Relaxed structures from a DFT study of these cases:
- interstitial H in TiC (Fm-3m)
- a neutral C vacancy in TiC (Fm-3m)
- H trapped at a vacancy of C in TiC (Fm-3m)
- a neutral Ti vacancy in TiC (Fm-3m); reconstructed, with host C displaced off the lattice sites
- H trapped at a vacancy of Ti in TiC (Fm-3m)
- H migration by the interstitial mechanism in TiC (Fm-3m)

They can include metastable forms, forms that only their symmetry keeps from distorting, and reference structures, such as a clean host or a free molecule. Many lattices were held, and may come from another functional. Learned potentials proposed many of the starting structures, and made any amorphous part.

A supercell (64 C, 1 H and 64 Ti atoms), relaxed in r2SCAN:
129
Lattice="0 8.6642 8.6642 8.6642 0 8.6642 8.6642 8.6642 0" pbc="T T T"
C 2.136 2.195 2.136
C 4.34 4.335 2.164
Ti 4.334 6.501 2.166
C 6.498 6.498 2.166
Ti 6.495 8.662 2.166
C 8.661 8.655 2.164
H 2.794 1.537 2.793
Ti 4.329 0.003 4.329
C 4.335 2.171 4.334
Ti 6.503 2.167 4.336
C 2.165 4.335 4.34
Ti 4.337 4.334 4.336
C 6.501 4.333 4.333
Ti 8.665 4.331 4.334
Ti 2.167 6.501 4.333
C 4.333 6.498 4.332
Ti 6.499 6.497 4.334
C 8.663 6.495 4.333
Ti 10.829 6.493 4.335
Ti 4.333 8.663 4.332
C 6.498 8.663 4.332
Ti 8.662 8.659 4.336
C 10.825 8.661 4.334
Ti 6.495 10.829 4.333
C 8.661 10.831 4.34
Ti 10.802 10.859 4.409
Ti 6.496 0 6.496
Ti 4.336 2.167 6.502
C 6.499 2.165 6.498
C 4.334 4.333 6.5
Ti 6.5 4.332 6.5
C 8.665 4.33 6.499
C 2.166 6.498 6.497
Ti 4.335 6.497 6.498
C 6.499 6.497 6.499
Ti 8.665 6.496 6.5
C 10.83 6.497 6.498
Ti 12.996 6.499 6.496
Ti 2.167 8.662 6.494
C 4.333 8.663 6.497
Ti 6.499 8.662 6.498
C 8.663 8.662 6.5
Ti 10.829 8.66 6.502
C 12.995 8.665 6.497
Ti 4.333 10.829 6.494
C 6.498 10.83 6.498
Ti 8.656 10.831 6.507
C 10.825 10.835 6.509
C 8.661 12.999 6.5
Ti 10.829 13.005 6.507
Ti 6.498 2.165 8.664
C 8.666 2.163 8.666
Ti 4.335 4.331 8.664
C 6.5 4.33 8.665
Ti 8.666 4.33 8.666
C 10.833 4.329 8.666
Ti 2.165 6.488 8.655
C 4.334 6.495 8.663
Ti 6.5 6.496 8.664
C 8.665 6.496 8.665
Ti 10.831 6.498 8.664
C 12.996 6.498 8.663
C 2.164 8.655 8.66
Ti 4.337 8.659 8.662
C 6.5 8.662 8.663
Ti 8.665 8.662 8.665
C 10.831 8.663 8.664
Ti 12.996 8.664 8.663
C 15.162 8.664 8.663
C 4.34 10.831 8.66
Ti 6.508 10.831 8.655
C 8.665 10.829 8.665
Ti 10.832 10.829 8.67
C 12.997 10.829 8.664
C 6.501 12.999 8.66
Ti 8.664 12.996 8.663
C 10.831 12.994 8.665
C 8.661 15.159 8.66
Ti 6.498 4.331 10.83
C 8.667 4.329 10.832
Ti 10.835 4.349 10.834
Ti 4.336 6.494 10.828
C 6.498 6.497 10.83
Ti 8.665 6.498 10.831
C 10.832 6.5 10.831
C 4.335 8.661 10.824
Ti 6.502 8.66 10.828
C 8.664 8.663 10.83
Ti 10.831 8.664 10.831
C 12.996 8.664 10.83
C 6.51 10.835 10.825
Ti 8.67 10.829 10.831
C 10.832 10.828 10.831
Ti 12.996 10.829 10.831
C 15.16 10.828 10.831
Ti 17.31 10.825 10.833
Ti 4.41 10.859 10.801
Ti 6.508 13.005 10.829
C 8.665 12.994 10.831
Ti 10.831 12.99 10.83
C 12.997 12.996 10.831
Ti 8.655 15.152 10.829
C 10.825 15.15 10.825
Ti 10.801 17.25 10.8
Ti 6.496 6.499 12.996
C 8.664 6.498 12.996
C 6.498 8.665 12.995
Ti 8.664 8.664 12.996
C 10.83 8.664 12.996
C 8.664 10.829 12.996
Ti 10.831 10.829 12.995
C 12.996 10.83 12.996
C 10.831 12.996 12.997
Ti 12.996 12.996 12.995
C 15.162 12.996 12.996
Ti 17.321 13.003 13
C 12.995 15.162 12.995
Ti 8.662 6.498 15.161
C 8.664 8.664 15.161
Ti 8.664 10.829 15.161
C 10.832 10.828 15.16
Ti 10.831 12.995 15.161
C 12.996 12.996 15.161
Ti 15.161 12.998 15.161
C 15.161 15.164 15.16
Ti 10.834 10.825 17.31
Ti 13.001 13.002 17.321
Ti 15.162 15.162 17.326
Ti 17.321 17.323 17.321

A supercell (63 C, 1 H and 64 Ti atoms), relaxed in r2SCAN:
128
Lattice="0 8.6642 8.6642 8.6642 0 8.6642 8.6642 8.6642 0" pbc="T T T"
Ti 0.005 0.005 0.006
Ti 4.324 4.324 0.008
H 2.165 2.165 2.166
C 4.316 4.316 2.166
Ti 6.51 4.341 2.167
C 6.497 6.498 2.166
C 8.679 8.679 2.167
Ti 4.324 0.007 4.324
C 4.316 2.165 4.317
Ti 6.51 2.167 4.342
Ti 0.007 4.324 4.325
C 2.165 4.316 4.317
Ti 4.325 4.326 4.326
C 6.498 4.332 4.332
Ti 8.663 4.333 4.333
C 4.332 6.498 4.332
Ti 6.498 6.499 4.334
C 8.663 6.497 4.333
Ti 10.829 6.486 4.341
Ti 4.333 8.663 4.333
C 6.497 8.663 4.333
Ti 8.671 8.671 4.325
C 10.83 8.678 4.319
C 8.677 10.83 4.318
Ti 10.831 10.831 4.447
C 6.497 2.166 6.498
C 4.332 4.332 6.499
Ti 6.498 4.334 6.499
C 8.663 4.333 6.498
Ti 10.829 4.34 6.487
C 2.165 6.498 6.498
Ti 4.333 6.499 6.499
C 6.498 6.498 6.499
Ti 8.662 6.498 6.498
C 10.829 6.498 6.498
Ti 12.997 6.498 6.498
C 4.332 8.663 6.498
Ti 6.498 8.662 6.498
C 8.664 8.664 6.5
Ti 10.83 8.655 6.51
C 12.996 8.663 6.499
Ti 15.161 8.662 6.497
C 6.497 10.83 6.498
Ti 8.655 10.83 6.51
C 10.831 10.831 6.482
Ti 13.005 10.831 6.511
C 8.662 12.997 6.499
Ti 10.83 13.006 6.511
C 8.679 2.166 8.68
Ti 4.333 4.333 8.664
C 6.497 4.333 8.664
Ti 8.671 4.324 8.672
C 10.83 4.318 8.678
C 4.332 6.497 8.664
Ti 6.498 6.498 8.663
C 8.664 6.499 8.665
Ti 10.83 6.509 8.655
C 12.996 6.498 8.663
Ti 15.161 6.497 8.662
C 2.166 8.679 8.68
Ti 4.324 8.671 8.672
C 6.499 8.664 8.665
Ti 8.663 8.663 8.663
C 10.829 8.662 8.663
Ti 12.996 8.662 8.663
C 15.161 8.664 8.664
C 4.317 10.83 8.678
Ti 6.509 10.83 8.655
C 8.662 10.83 8.663
Ti 10.83 10.83 8.675
C 12.997 10.83 8.663
Ti 15.149 10.829 8.655
C 6.498 12.997 8.663
Ti 8.662 12.996 8.663
C 10.829 12.997 8.663
Ti 10.829 15.149 8.655
C 8.663 15.161 8.664
C 8.677 4.318 10.83
Ti 10.831 4.446 10.832
C 6.497 6.498 10.83
Ti 8.655 6.509 10.831
C 10.831 6.482 10.832
Ti 13.005 6.51 10.831
C 4.317 8.678 10.83
Ti 6.509 8.655 10.831
C 8.662 8.662 10.83
Ti 10.83 8.675 10.83
C 12.997 8.662 10.83
Ti 15.149 8.654 10.829
Ti 4.446 10.831 10.832
C 6.482 10.831 10.832
Ti 8.674 10.83 10.83
C 10.829 10.83 10.83
Ti 12.985 10.83 10.83
C 15.177 10.829 10.829
Ti 17.213 10.828 10.829
C 8.662 12.997 10.83
Ti 10.829 12.985 10.83
C 12.997 12.997 10.831
Ti 15.15 13.005 10.83
Ti 8.654 15.149 10.829
C 10.828 15.177 10.829
Ti 13.005 15.151 10.83
Ti 10.828 17.213 10.829
C 8.662 6.498 12.997
Ti 10.83 6.51 13.006
C 6.498 8.663 12.997
Ti 8.662 8.662 12.997
C 10.829 8.662 12.998
C 8.662 10.83 12.998
Ti 10.829 10.83 12.986
C 12.997 10.83 12.998
Ti 15.15 10.829 13.005
C 10.83 12.997 12.998
Ti 12.996 12.997 12.997
C 15.16 12.996 12.996
C 12.995 15.161 12.996
Ti 15.161 15.162 12.998
C 8.663 8.663 15.162
Ti 10.829 8.654 15.15
Ti 8.654 10.829 15.15
C 10.828 10.829 15.178
Ti 13.004 10.829 15.151
C 12.995 12.996 15.161
Ti 15.161 12.997 15.162
C 15.161 15.162 15.162
Ti 17.326 15.161 15.162
Ti 10.828 10.829 17.214

A supercell (64 C, 1 H and 63 Ti atoms), relaxed in r2SCAN:
128
Lattice="0 8.6642 8.6642 8.6642 0 8.6642 8.6642 8.6642 0" pbc="T T T"
Ti 2.23 2.231 0
C 0.53 0.532 0.133
C 8.13 8.131 0.136
C 2.161 2.162 2.17
Ti 4.35 2.181 2.176
C 4.331 4.332 2.174
Ti 6.483 4.315 2.175
Ti 2.181 4.351 2.176
Ti 4.314 6.484 2.175
C 6.501 6.502 2.171
C 4.335 2.167 4.336
Ti 6.502 2.162 4.339
C 2.166 4.336 4.336
Ti 4.332 4.333 4.342
C 6.496 4.329 4.337
Ti 8.663 4.333 4.33
C 4.328 6.497 4.337
Ti 6.503 6.504 4.329
C 8.661 6.511 4.319
Ti 10.817 6.511 4.318
C 6.51 8.662 4.319
C 10.816 8.666 4.317
Ti 6.51 10.818 4.318
C 8.665 10.816 4.317
Ti 10.825 10.826 4.33
Ti 8.664 8.665 4.457
C 6.529 2.135 6.512
Ti 8.671 2.261 6.476
C 4.331 4.332 6.503
Ti 6.491 4.34 6.504
C 8.668 4.304 6.5
C 2.134 6.53 6.512
Ti 4.339 6.492 6.504
C 6.494 6.494 6.504
Ti 8.66 6.496 6.508
C 10.832 6.497 6.496
Ti 2.26 8.671 6.476
C 4.303 8.669 6.5
Ti 6.495 8.661 6.508
C 8.665 8.665 6.485
Ti 10.832 8.668 6.512
C 13.024 8.66 6.499
Ti 15.066 8.656 6.476
C 6.496 10.833 6.496
Ti 8.667 10.833 6.512
C 10.834 10.835 6.504
Ti 12.989 10.837 6.504
C 8.659 13.025 6.499
Ti 10.836 12.99 6.504
Ti 8.656 15.067 6.476
C 8.717 1.941 8.683
Ti 4.331 4.332 8.664
C 6.513 4.316 8.664
C 10.838 4.338 8.661
Ti 8.678 4.364 8.663
C 4.315 6.514 8.664
Ti 6.495 6.496 8.663
C 8.666 6.479 8.664
Ti 10.824 6.504 8.663
C 12.99 6.489 8.662
Ti 12.966 8.649 8.668
C 15.384 8.61 8.68
C 1.94 8.718 8.683
Ti 4.363 8.679 8.663
C 6.479 8.667 8.664
Ti 8.663 8.664 8.668
C 10.848 8.662 8.662
C 4.337 10.839 8.661
Ti 6.503 10.825 8.663
C 8.661 10.849 8.662
Ti 10.832 10.833 8.664
C 13.012 10.814 8.664
Ti 15.155 10.837 8.667
C 6.489 12.991 8.662
Ti 8.649 12.966 8.668
C 10.813 13.013 8.664
Ti 10.836 15.156 8.667
C 8.609 15.386 8.68
Ti 8.678 2.269 10.839
Ti 6.49 4.339 10.825
C 8.668 4.306 10.827
Ti 4.338 6.491 10.825
C 6.494 6.495 10.825
Ti 8.661 6.502 10.819
C 10.83 6.498 10.831
Ti 15.063 8.648 10.84
Ti 2.268 8.679 10.839
C 4.305 8.669 10.827
Ti 6.501 8.661 10.819
C 8.663 8.664 10.831
Ti 10.827 8.666 10.823
C 13.023 8.659 10.825
C 6.497 10.831 10.831
Ti 8.665 10.827 10.823
C 10.833 10.834 10.825
Ti 12.989 10.837 10.825
C 15.193 10.799 10.816
C 8.658 13.023 10.825
Ti 10.836 12.99 10.825
C 12.995 12.996 10.824
Ti 8.647 15.063 10.841
C 10.798 15.194 10.816
Ti 8.664 8.665 12.898
Ti 8.664 4.334 12.993
Ti 6.497 6.498 12.993
C 8.662 6.503 13.007
Ti 10.825 6.503 13.003
Ti 4.333 8.665 12.993
C 6.503 8.663 13.008
C 10.823 8.665 13.006
Ti 12.996 8.664 12.994
C 8.665 10.824 13.006
Ti 10.829 10.83 12.995
C 12.998 10.831 12.989
C 10.83 12.999 12.989
Ti 12.995 12.996 12.988
C 15.161 12.994 12.99
C 12.993 15.162 12.99
H 8.666 8.667 14.884
Ti 15.15 12.977 15.15
Ti 12.976 15.151 15.15
C 10.812 10.813 15.162
Ti 13.014 10.841 15.151
Ti 10.841 13.015 15.151
C 12.995 12.996 15.152
C 15.179 15.18 15.163
Ti 12.996 12.997 17.326
Ti 15.097 15.098 17.324
